Relaxed surfaces of VMg4O5 (C2/m)

Miller indices refer to the conventional cell with roughly a = 9.9 Å, b = 3.0 Å, c = 7.3 Å, beta = 119.5°. A slab's termination, or an adsorbate's site, needn't be the most stable one. Unless it was free, the lattice is the bulk crystal's, which may come from another functional.

A (31-2) slab with H added as an adsorbate (1 H, 16 Mg, 20 O and 4 V atoms, net moment 1 μB), relaxed in r2SCAN+rVV10+U with the first 10 atoms held:
41
Lattice="-0.0123 6.6656 0 -6.6875 0 0 0 0 20.9711" pbc="T T F"
O -5.354 4.03 5.994
Mg -2.013 0.637 6.118
O -3.987 1.306 6.067
V -6.03 2.001 6.085
O -1.39 2.66 6.079
Mg -3.361 3.319 6.102
Mg -0.702 4.642 6.108
O -2.702 5.309 6.069
Mg -4.702 5.993 6.09
O -0.047 6.608 6.079
O -4.699 6.003 8.148
O -2.026 0.629 8.2
Mg -4.027 1.305 8.174
O -6.057 1.92 8.209
Mg -1.366 2.622 8.184
O -3.346 3.291 8.193
V -5.377 3.962 8.169
O -0.725 4.635 8.186
Mg -2.713 5.302 8.176
Mg -0.034 6.621 8.178
Mg -0.7 4.608 10.249
Mg -2.032 0.609 10.29
O -4.029 1.323 10.268
Mg -6.058 1.946 10.304
O -1.361 2.629 10.292
Mg -3.364 3.291 10.295
O -5.415 3.916 10.337
O -2.669 5.265 10.293
V -4.721 5.944 10.299
O -0.067 6.602 10.299
Mg -0.003 0.008 12.424
O -2.012 0.563 12.36
V -4.054 1.246 12.4
O -6.092 1.958 12.374
Mg -1.417 2.522 12.409
O -3.344 3.3 12.363
Mg -5.306 3.881 12.434
Mg -2.795 5.3 12.415
O -4.767 5.88 12.442
O -0.71 4.599 12.493
H -0.715 4.595 13.505

A (31-2) slab with H added as an adsorbate (1 H, 16 Mg, 20 O and 4 V atoms, net moment 1 μB), relaxed in r2SCAN+rVV10+U with the first 10 atoms held:
41
Lattice="-0.0123 6.6656 0 -6.6875 0 0 0 0 20.9711" pbc="T T F"
O -5.354 4.03 5.994
Mg -2.013 0.637 6.118
O -3.987 1.306 6.067
V -6.03 2.001 6.085
O -1.39 2.66 6.079
Mg -3.361 3.319 6.102
Mg -0.702 4.642 6.108
O -2.702 5.309 6.069
Mg -4.702 5.993 6.09
O -0.047 6.608 6.079
O -4.697 6.004 8.149
O -2.028 0.629 8.198
Mg -4.027 1.3 8.172
O -6.054 1.922 8.207
Mg -1.36 2.625 8.185
O -3.347 3.29 8.182
V -5.38 3.965 8.171
O -0.727 4.634 8.194
Mg -2.709 5.304 8.177
Mg -0.035 6.617 8.183
Mg -3.372 3.29 10.247
Mg -2.031 0.623 10.289
O -4.02 1.335 10.28
Mg -6.048 1.937 10.302
O -1.383 2.623 10.288
O -5.38 3.901 10.337
Mg -0.705 4.609 10.298
O -2.692 5.256 10.292
V -4.717 5.945 10.305
O -0.062 6.617 10.274
O -1.999 0.598 12.358
V -4.074 1.183 12.439
O -6.078 1.926 12.365
Mg -1.306 2.567 12.403
Mg -5.481 3.945 12.436
O -0.727 4.602 12.38
Mg -2.671 5.345 12.406
O -4.744 5.861 12.449
Mg -0.044 6.592 12.388
O -3.353 3.32 12.459
H -3.402 3.207 13.473

A (31-2) slab with H added as an adsorbate (1 H, 16 Mg, 20 O and 4 V atoms, net moment 1 μB), relaxed in r2SCAN+rVV10+U with the first 10 atoms held:
41
Lattice="-0.0123 6.6656 0 -6.6875 0 0 0 0 20.9711" pbc="T T F"
O -5.354 4.03 5.994
Mg -2.013 0.637 6.118
O -3.987 1.306 6.067
V -6.03 2.001 6.085
O -1.39 2.66 6.079
Mg -3.361 3.319 6.102
Mg -0.702 4.642 6.108
O -2.702 5.309 6.069
Mg -4.702 5.993 6.09
O -0.047 6.608 6.079
O -4.701 6.005 8.145
O -2.026 0.63 8.198
Mg -4.023 1.302 8.172
O -6.055 1.92 8.198
Mg -1.367 2.627 8.186
O -3.347 3.287 8.191
V -5.377 3.966 8.172
O -0.724 4.635 8.196
Mg -2.71 5.301 8.181
Mg -0.038 6.614 8.18
Mg -2.029 0.616 10.294
O -4.048 1.326 10.282
Mg -6.056 1.938 10.255
O -1.355 2.605 10.29
Mg -3.38 3.293 10.294
O -5.408 3.889 10.338
Mg -0.701 4.601 10.302
O -2.681 5.274 10.272
V -4.719 5.943 10.297
O -0.055 6.634 10.301
O -1.998 0.585 12.368
V -3.996 1.234 12.442
Mg -1.463 2.641 12.395
O -3.378 3.317 12.353
Mg -5.357 3.997 12.44
O -0.714 4.582 12.385
Mg -2.71 5.272 12.384
O -4.732 5.905 12.435
Mg -0.078 6.511 12.423
O -6.124 1.942 12.48
H -6.028 1.925 13.497

A (31-2) slab with H added as an adsorbate (1 H, 16 Mg, 20 O and 4 V atoms, net moment 1 μB), relaxed in r2SCAN+rVV10+U with the first 10 atoms held:
41
Lattice="-0.0123 6.6656 0 -6.6875 0 0 0 0 20.9711" pbc="T T F"
O -5.354 4.03 5.994
Mg -2.013 0.637 6.118
O -3.987 1.306 6.067
V -6.03 2.001 6.085
O -1.39 2.66 6.079
Mg -3.361 3.319 6.102
Mg -0.702 4.642 6.108
O -2.702 5.309 6.069
Mg -4.702 5.993 6.09
O -0.047 6.608 6.079
O -2.028 0.628 8.195
Mg -4.026 1.308 8.171
O -6.054 1.92 8.203
Mg -1.364 2.626 8.185
O -3.347 3.291 8.19
V -5.378 3.963 8.169
O -0.724 4.636 8.192
Mg -2.705 5.3 8.178
O -4.698 6.004 8.156
Mg -0.04 6.619 8.179
Mg -2.039 0.618 10.284
O -4.037 1.314 10.274
Mg -6.058 1.934 10.297
O -1.369 2.616 10.268
Mg -3.371 3.293 10.295
O -5.391 3.912 10.329
Mg -0.693 4.606 10.293
O -2.688 5.275 10.286
V -4.715 5.945 10.284
O -0.053 6.612 10.287
O -2.022 0.591 12.35
V -4.032 1.302 12.436
O -6.104 1.923 12.376
Mg -1.384 2.604 12.367
O -3.362 3.313 12.376
Mg -5.425 3.843 12.42
O -0.688 4.597 12.381
Mg -2.626 5.237 12.409
Mg -0.116 6.623 12.408
O -4.756 5.852 12.563
H -4.69 5.971 13.587

A (31-2) slab with H added as an adsorbate (1 H, 16 Mg, 20 O and 4 V atoms, net moment 1 μB), relaxed in r2SCAN+rVV10+U with the first 10 atoms held:
41
Lattice="-0.0123 6.6656 0 -6.6875 0 0 0 0 20.9711" pbc="T T F"
O -5.354 4.03 5.994
Mg -2.013 0.637 6.118
O -3.987 1.306 6.067
V -6.03 2.001 6.085
O -1.39 2.66 6.079
Mg -3.361 3.319 6.102
Mg -0.702 4.642 6.108
O -2.702 5.309 6.069
Mg -4.702 5.993 6.09
O -0.047 6.608 6.079
O -2.027 0.627 8.193
Mg -4.026 1.31 8.174
O -6.056 1.92 8.201
Mg -1.365 2.626 8.186
O -3.347 3.293 8.186
V -5.378 3.962 8.169
O -0.724 4.636 8.191
Mg -2.705 5.299 8.179
O -4.699 6.003 8.16
Mg -0.041 6.619 8.18
Mg -2.049 0.625 10.284
O -4.036 1.318 10.262
Mg -6.052 1.931 10.298
O -1.369 2.616 10.267
Mg -3.374 3.283 10.295
O -5.391 3.917 10.329
Mg -0.691 4.602 10.29
O -2.688 5.277 10.283
V -4.713 5.955 10.286
O -0.053 6.61 10.285
O -2.024 0.574 12.348
O -6.12 1.92 12.363
Mg -1.393 2.595 12.37
O -3.36 3.325 12.361
Mg -5.423 3.828 12.406
O -0.682 4.598 12.386
Mg -2.617 5.234 12.382
Mg -0.122 6.629 12.387
V -4.039 1.295 12.519
O -4.768 5.83 12.569
H -4.639 6.087 13.545

A (31-2) slab with H added as an adsorbate (1 H, 16 Mg, 20 O and 4 V atoms, net moment 1 μB), relaxed in r2SCAN+rVV10+U with the first 10 atoms held:
41
Lattice="-0.0123 6.6656 0 -6.6875 0 0 0 0 20.9711" pbc="T T F"
O -5.354 4.03 5.994
Mg -2.013 0.637 6.118
O -3.987 1.306 6.067
V -6.03 2.001 6.085
O -1.39 2.66 6.079
Mg -3.361 3.319 6.102
Mg -0.702 4.642 6.108
O -2.702 5.309 6.069
Mg -4.702 5.993 6.09
O -0.047 6.608 6.079
O -4.701 6.002 8.142
O -2.026 0.628 8.197
Mg -4.028 1.304 8.169
O -6.058 1.92 8.204
Mg -1.363 2.626 8.188
O -3.344 3.291 8.191
V -5.379 3.964 8.17
O -0.726 4.636 8.196
Mg -2.709 5.299 8.179
Mg -0.039 6.618 8.18
Mg -2.053 0.625 10.283
O -4.032 1.314 10.255
Mg -6.037 1.931 10.295
O -1.359 2.615 10.292
Mg -3.381 3.271 10.29
O -5.402 3.909 10.332
Mg -0.701 4.607 10.296
O -2.685 5.263 10.293
V -4.717 5.947 10.282
O -0.072 6.618 10.297
O -2.072 0.619 12.371
O -6.028 1.91 12.383
Mg -1.373 2.611 12.375
O -3.393 3.252 12.374
Mg -5.39 3.934 12.401
O -0.707 4.605 12.417
Mg -2.708 5.261 12.384
O -4.708 5.947 12.429
Mg -0.05 6.594 12.385
V -4.045 1.264 12.569
H -4.033 1.276 14.261

A (31-2) slab with H added as an adsorbate (1 H, 16 Mg, 20 O and 4 V atoms, net moment 1 μB), relaxed in r2SCAN+rVV10+U with the first 10 atoms held:
41
Lattice="-0.0123 6.6656 0 -6.6875 0 0 0 0 20.9711" pbc="T T F"
O -5.354 4.03 5.994
Mg -2.013 0.637 6.118
O -3.987 1.306 6.067
V -6.03 2.001 6.085
O -1.39 2.66 6.079
Mg -3.361 3.319 6.102
Mg -0.702 4.642 6.108
O -2.702 5.309 6.069
Mg -4.702 5.993 6.09
O -0.047 6.608 6.079
O -4.7 6.003 8.144
O -2.028 0.63 8.197
Mg -4.027 1.304 8.171
O -6.055 1.919 8.204
Mg -1.362 2.626 8.188
O -3.345 3.289 8.191
V -5.378 3.964 8.169
O -0.725 4.636 8.193
Mg -2.709 5.299 8.179
Mg -0.04 6.618 8.181
Mg -2.046 0.624 10.284
O -4.033 1.317 10.279
Mg -6.046 1.935 10.295
O -1.359 2.616 10.286
Mg -3.376 3.281 10.288
O -5.399 3.912 10.327
Mg -0.697 4.608 10.295
O -2.682 5.267 10.284
V -4.716 5.947 10.286
O -0.07 6.618 10.292
O -2.063 0.614 12.374
O -6.04 1.923 12.373
Mg -1.379 2.614 12.373
O -3.385 3.272 12.364
Mg -5.384 3.925 12.404
O -0.703 4.608 12.414
Mg -2.703 5.261 12.374
O -4.71 5.938 12.436
Mg -0.039 6.6 12.384
V -4.043 1.251 12.557
H -4.074 1.355 14.248

A (31-2) slab with H added as an adsorbate (1 H, 16 Mg, 20 O and 4 V atoms, net moment 1 μB), relaxed in r2SCAN+rVV10+U with the first 10 atoms held:
41
Lattice="-0.0123 6.6656 0 -6.6875 0 0 0 0 20.9711" pbc="T T F"
O -5.354 4.03 5.994
Mg -2.013 0.637 6.118
O -3.987 1.306 6.067
V -6.03 2.001 6.085
O -1.39 2.66 6.079
Mg -3.361 3.319 6.102
Mg -0.702 4.642 6.108
O -2.702 5.309 6.069
Mg -4.702 5.993 6.09
O -0.047 6.608 6.079
O -4.696 6.002 8.144
O -2.027 0.628 8.199
Mg -4.028 1.298 8.171
O -6.058 1.924 8.206
Mg -1.36 2.625 8.185
O -3.346 3.292 8.181
V -5.38 3.965 8.17
O -0.727 4.633 8.197
Mg -2.709 5.305 8.178
Mg -0.036 6.618 8.184
Mg -3.377 3.278 10.241
Mg -2.038 0.63 10.293
O -4.021 1.325 10.269
Mg -6.035 1.931 10.305
O -1.387 2.631 10.292
O -5.376 3.899 10.34
Mg -0.706 4.614 10.3
O -2.693 5.25 10.302
V -4.717 5.945 10.301
O -0.064 6.617 10.277
O -1.979 0.613 12.359
O -6.079 1.952 12.366
Mg -1.302 2.574 12.384
Mg -5.481 3.955 12.417
O -0.729 4.611 12.396
Mg -2.676 5.371 12.394
O -4.741 5.861 12.441
Mg -0.026 6.61 12.388
V -4.06 1.224 12.534
O -3.336 3.353 12.544
H -3.422 3.133 13.532

A (31-2) slab (16 Mg, 20 O and 4 V atoms), relaxed in r2SCAN+rVV10+U with the first 10 atoms held:
40
Lattice="-0.0123 6.6656 0 -6.6875 0 0 0 0 20.9711" pbc="T T F"
O -5.354 4.03 5.994
Mg -2.013 0.637 6.118
O -3.987 1.306 6.067
V -6.03 2.001 6.085
O -1.39 2.66 6.079
Mg -3.361 3.319 6.102
Mg -0.702 4.642 6.108
O -2.702 5.309 6.069
Mg -4.702 5.993 6.09
O -0.047 6.608 6.079
O -2.027 0.629 8.196
Mg -4.026 1.304 8.172
O -6.056 1.919 8.205
Mg -1.364 2.626 8.185
O -3.346 3.291 8.19
V -5.378 3.962 8.167
O -0.726 4.634 8.193
Mg -2.709 5.301 8.179
O -4.698 6.004 8.151
Mg -0.036 6.616 8.18
Mg -2.032 0.617 10.288
O -4.028 1.322 10.268
Mg -6.057 1.938 10.301
O -1.369 2.613 10.276
Mg -3.372 3.291 10.293
O -5.398 3.904 10.32
Mg -0.7 4.606 10.295
O -2.683 5.274 10.279
V -4.717 5.945 10.305
O -0.062 6.617 10.282
O -2.005 0.582 12.393
V -4.054 1.242 12.387
O -6.097 1.936 12.405
Mg -1.382 2.605 12.355
O -3.363 3.3 12.393
Mg -5.392 3.916 12.382
O -0.708 4.598 12.403
Mg -2.705 5.266 12.365
Mg -0.047 6.589 12.368
O -4.742 5.877 12.476
